Relaxed crystal structures

Nb3Pd4C3 (P4/nmm), relaxed in r2SCAN:
{"group": "P4/nmm", "origin": 2, "cell": {"a": 3.171, "c": 25.635}, "sites": [["Nb", "2c", 0.25, 0.25, 0.0431], ["Nb", "2c", 0.25, 0.25, 0.2159], ["Nb", "2c", 0.25, 0.25, 0.8703], ["Pd", "2c", 0.25, 0.25, 0.3557], ["Pd", "2c", 0.25, 0.25, 0.4709], ["Pd", "2c", 0.25, 0.25, 0.587], ["Pd", "2c", 0.25, 0.25, 0.7058], ["C", "2c", 0.25, 0.25, 0.1323], ["C", "2c", 0.25, 0.25, 0.7838], ["C", "2c", 0.25, 0.25, 0.9564]]}

Nb3Pd4C3 (I4/mmm), relaxed in r2SCAN:
{"group": "I4/mmm", "cell": {"a": 3.16, "c": 26.067}, "sites": [["Nb", "2a", 0, 0, 0], ["C", "2b", 0, 0, 0.5], ["C", "4e", 0, 0, 0.0843], ["Nb", "4e", 0, 0, 0.4161], ["Pd", "4e", 0, 0, 0.1611], ["Pd", "4e", 0, 0, 0.278]]}

Nb3Pd4C3 (P-3), relaxed in r2SCAN:
{"group": "P-3", "cell": {"a": 5.543, "c": 19.724}, "sites": [["C", "1a", 0, 0, 0], ["C", "2d", "1/3", "2/3", -0.0001], ["Nb", "6g", 0.3342, 0.0011, 0.0665], ["C", "6g", 0.6692, 0.0016, 0.1327], ["Nb", "2c", 0, 0, 0.1925], ["Nb", "2d", "1/3", "2/3", 0.1891], ["Nb", "2d", "2/3", "1/3", 0.1915], ["Pd", "2c", 0, 0, 0.3185], ["Pd", "6g", 0.5012, -0.0095, 0.3087], ["C", "2d", "2/3", "1/3", 0.3682], ["Pd", "2d", "1/3", "2/3", 0.4322], ["Pd", "6g", 0.3431, 0.17, 0.44], ["C", "1b", 0, 0, 0.5]]}

Nb3Pd4C3 (P4/nmm), relaxed in r2SCAN:
{"group": "P4/nmm", "origin": 2, "cell": {"a": 3.144, "c": 26.441}, "sites": [["C", "2c", 0.25, 0.25, 0.0381], ["Nb", "2c", 0.25, 0.25, 0.9576], ["Pd", "2c", 0.25, 0.25, 0.1156], ["Pd", "2c", 0.25, 0.25, 0.8237], ["Pd", "2c", 0.25, 0.25, 0.237], ["C", "2c", 0.25, 0.25, 0.3145], ["Nb", "2c", 0.25, 0.25, 0.6898], ["C", "2c", 0.25, 0.25, 0.6094], ["Nb", "2c", 0.25, 0.25, 0.3951], ["Pd", "2c", 0.25, 0.25, 0.5315]]}

Nb3Pd4C3 (P3), relaxed in r2SCAN:
{"group": "P3", "cell": {"a": 5.522, "c": 29.295}, "sites": [["C", "1a", 0, 0, 0], ["Nb", "3d", 0.3294, 0.0093, 0.0461], ["C", "3d", 0.6686, -0.0023, 0.0856], ["Nb", "1a", 0, 0, 0.131], ["Nb", "1b", "1/3", "2/3", 0.1289], ["Nb", "1c", "2/3", "1/3", 0.1311], ["C", "3d", 0.3346, 0, 0.175], ["Nb", "3d", 0.6673, -0.0016, 0.22], ["C", "1a", 0, 0, 0.2631], ["C", "1b", "1/3", "2/3", 0.2632], ["C", "1c", "2/3", "1/3", 0.2631], ["Nb", "3d", 0.3288, -0.0003, 0.3065], ["C", "3d", 0.6659, 0, 0.3514], ["Nb", "1a", 0, 0, 0.3985], ["Nb", "1b", "1/3", "2/3", 0.3949], ["Nb", "1c", "2/3", "1/3", 0.395], ["C", "3d", 0.3321, 0, 0.4403], ["Nb", "3d", 0.6447, -0.0005, 0.481], ["C", "1b", "1/3", "2/3", 0.5261], ["C", "1c", "2/3", "1/3", 0.5262], ["Pd", "1a", 0, 0, 0.5607], ["Pd", "3d", 0.4878, -0.0003, 0.5719], ["Pd", "1b", "1/3", "2/3", 0.6501], ["Pd", "3d", 0.3303, 0.1663, 0.6491], ["Pd", "1c", "2/3", "1/3", 0.7265], ["Pd", "3d", 0.6675, 0.8328, 0.7271], ["Pd", "1a", 0, 0, 0.8044], ["Pd", "3d", 0.5016, 0, 0.8043], ["Pd", "1b", "1/3", "2/3", 0.8823], ["Pd", "3d", 0.3362, 0.1651, 0.8818], ["Pd", "1c", "2/3", "1/3", 0.9678], ["Pd", "3d", 0.659, 0.8414, 0.9595]]}

Nb3Pd4C3 (I4/mmm), relaxed in r2SCAN:
{"group": "I4/mmm", "cell": {"a": 3.063, "c": 28.774}, "sites": [["C", "2a", 0, 0, 0], ["Nb", "2b", 0, 0, 0.5], ["Pd", "4e", 0, 0, 0.0738], ["C", "4e", 0, 0, 0.1465], ["Nb", "4e", 0, 0, 0.3503], ["Pd", "4e", 0, 0, 0.2201]]}

Nb3Pd4C3 (Pbcm), relaxed in r2SCAN:
{"group": "Pbcm", "cell": {"a": 50.906, "b": 4.492, "c": 4.484}, "sites": [["Nb", "4d", 0.022, -0.0001, 0.25], ["C", "4d", 0.022, 0.5001, 0.25], ["Nb", "4d", 0.0659, 0.5, 0.25], ["C", "4d", 0.066, 0, 0.25], ["Nb", "4d", 0.11, 0.0001, 0.25], ["C", "4d", 0.1099, 0.4999, 0.25], ["Nb", "4d", 0.1537, 0.5003, 0.25], ["C", "4d", 0.1539, -0.0002, 0.25], ["Nb", "4d", 0.1972, 0.0009, 0.25], ["C", "4d", 0.1986, 0.5001, 0.25], ["Nb", "4d", 0.2406, 0.5037, 0.25], ["C", "4d", 0.2409, -0.0025, 0.25], ["Pd", "4d", 0.2801, 0.0287, 0.25], ["Pd", "4d", 0.3108, 0.5336, 0.25], ["Pd", "4d", 0.3395, 0.0319, 0.25], ["Pd", "4d", 0.3687, 0.5291, 0.25], ["Pd", "4d", 0.3979, 0.0279, 0.25], ["Pd", "4d", 0.427, 0.5271, 0.25], ["Pd", "4d", 0.4562, 0.0266, 0.25], ["Pd", "4d", 0.4854, 0.5261, 0.25]]}

Nb3Pd4C3 (P3), relaxed in r2SCAN:
{"group": "P3", "cell": {"a": 5.527, "c": 38.942}, "sites": [["C", "1a", 0, 0, -0.0018], ["C", "1b", "1/3", "2/3", 0], ["C", "1c", "2/3", "1/3", -0.0022], ["Nb", "3d", 0.3345, 0.0007, 0.0306], ["C", "3d", 0.6658, -0.0009, 0.0636], ["Nb", "1a", 0, 0, 0.0973], ["Nb", "1b", "1/3", "2/3", 0.0974], ["Nb", "1c", "2/3", "1/3", 0.0974], ["C", "3d", 0.3332, 0.0002, 0.1301], ["Nb", "3d", 0.6665, -0.0001, 0.1626], ["C", "1a", 0, 0, 0.1961], ["C", "1b", "1/3", "2/3", 0.1962], ["C", "1c", "2/3", "1/3", 0.1961], ["Nb", "3d", 0.3332, 0.0001, 0.2295], ["C", "3d", 0.6665, 0, 0.2621], ["Nb", "1a", 0, 0, 0.2953], ["Nb", "1b", "1/3", "2/3", 0.2949], ["Nb", "1c", "2/3", "1/3", 0.295], ["C", "3d", 0.3327, 0, 0.3283], ["Nb", "3d", 0.6652, -0.0001, 0.3616], ["C", "1a", 0, 0, 0.3951], ["C", "1b", "1/3", "2/3", 0.3938], ["C", "1c", "2/3", "1/3", 0.3938], ["Nb", "3d", 0.3403, 0.0001, 0.4279], ["C", "3d", 0.6654, 0, 0.4587], ["Pd", "1a", 0, 0, 0.4844], ["Pd", "3d", 0.4941, -0.001, 0.5029], ["Pd", "1b", "1/3", "2/3", 0.5618], ["Pd", "3d", 0.3334, 0.1683, 0.5614], ["Nb", "1c", "2/3", "1/3", 0.6149], ["Pd", "3d", 0.6672, 0.8326, 0.62], ["Pd", "1a", 0, 0, 0.678], ["Pd", "3d", 0.4987, 0.0001, 0.6779], ["Nb", "1b", "1/3", "2/3", 0.736], ["Pd", "3d", 0.3336, 0.1749, 0.736], ["Pd", "1c", "2/3", "1/3", 0.7943], ["Pd", "3d", 0.6664, 0.8278, 0.7941], ["Nb", "1a", 0, 0, 0.8566], ["Pd", "3d", 0.5187, -0.0015, 0.8521], ["Pd", "1b", "1/3", "2/3", 0.9133], ["Pd", "3d", 0.3332, 0.148, 0.9097], ["Pd", "3d", 0.661, 0.9902, 0.9718]]}

Nb3Pd4C3 (P4/nmm), relaxed in r2SCAN:
{"group": "P4/nmm", "origin": 2, "cell": {"a": 3.16, "c": 26.013}, "sites": [["C", "2c", 0.25, 0.25, 0.0388], ["Nb", "2c", 0.25, 0.25, 0.9571], ["Pd", "2c", 0.25, 0.25, 0.1173], ["Pd", "2c", 0.25, 0.25, 0.8218], ["Pd", "2c", 0.25, 0.25, 0.2345], ["Pd", "2c", 0.25, 0.25, 0.7045], ["C", "2c", 0.25, 0.25, 0.6273], ["Nb", "2c", 0.25, 0.25, 0.3729], ["C", "2c", 0.25, 0.25, 0.4553], ["Nb", "2c", 0.25, 0.25, 0.542]]}

Nb3Pd4C3 (P4/nmm), relaxed in r2SCAN:
{"group": "P4/nmm", "origin": 2, "cell": {"a": 3.147, "c": 79.024}, "sites": [["C", "2c", 0.25, 0.25, 0.0127], ["Nb", "2c", 0.25, 0.25, 0.9859], ["Pd", "2c", 0.25, 0.25, 0.0387], ["Pd", "2c", 0.25, 0.25, 0.9411], ["Pd", "2c", 0.25, 0.25, 0.0791], ["C", "2c", 0.25, 0.25, 0.105], ["Nb", "2c", 0.25, 0.25, 0.8964], ["C", "2c", 0.25, 0.25, 0.8695], ["Nb", "2c", 0.25, 0.25, 0.1319], ["Pd", "2c", 0.25, 0.25, 0.8436], ["Pd", "2c", 0.25, 0.25, 0.1767], ["Pd", "2c", 0.25, 0.25, 0.8031], ["C", "2c", 0.25, 0.25, 0.7772], ["Nb", "2c", 0.25, 0.25, 0.2214], ["C", "2c", 0.25, 0.25, 0.2483], ["Nb", "2c", 0.25, 0.25, 0.7503], ["Pd", "2c", 0.25, 0.25, 0.2742], ["Pd", "2c", 0.25, 0.25, 0.7055], ["Pd", "2c", 0.25, 0.25, 0.3147], ["C", "2c", 0.25, 0.25, 0.3406], ["Nb", "2c", 0.25, 0.25, 0.6607], ["C", "2c", 0.25, 0.25, 0.6339], ["Nb", "2c", 0.25, 0.25, 0.3676], ["Pd", "2c", 0.25, 0.25, 0.608], ["Pd", "2c", 0.25, 0.25, 0.4123], ["Pd", "2c", 0.25, 0.25, 0.5674], ["C", "2c", 0.25, 0.25, 0.542], ["Nb", "2c", 0.25, 0.25, 0.4581], ["C", "2c", 0.25, 0.25, 0.4852], ["Nb", "2c", 0.25, 0.25, 0.5138]]}

Nb3Pd4C3 (P21/m), relaxed in r2SCAN:
{"group": "P2_1/m", "cell": {"a": 9.461, "b": 3.092, "c": 9.285, "beta": 77.11}, "sites": [["C", "2e", 0.0595, 0.25, 0.1164], ["C", "2e", 0.3898, 0.25, 0.1136], ["C", "2e", 0.7223, 0.25, 0.1292], ["Nb", "2e", 0.224, 0.75, 0.1099], ["Nb", "2e", 0.5533, 0.75, 0.1279], ["Nb", "2e", 0.8922, 0.75, 0.133], ["Pd", "2e", 0.0546, 0.25, 0.3544], ["Pd", "2e", 0.3285, 0.75, 0.3584], ["Pd", "2e", 0.5751, 0.25, 0.3718], ["Pd", "2e", 0.8023, 0.75, 0.4152]]}
